Relaxed crystal structures

IrPtSn2 (P-3m1), relaxed in PBE:
{"group": "P-3m1", "cell": {"a": 4.106, "c": 5.587}, "sites": [["Ir", "1a", 0, 0, 0], ["Pt", "1b", 0, 0, 0.5], ["Sn", "2d", "1/3", "2/3", 0.2404]]}

IrZn2Ga (F-43m), relaxed in PBE:
{"group": "F-43m", "cell": {"a": 6.142}, "sites": [["Ir", "4a", 0, 0, 0], ["Zn", "4b", 0.5, 0.5, 0.5], ["Zn", "4c", 0.25, 0.25, 0.25], ["Ga", "4d", 0.75, 0.75, 0.75]]}
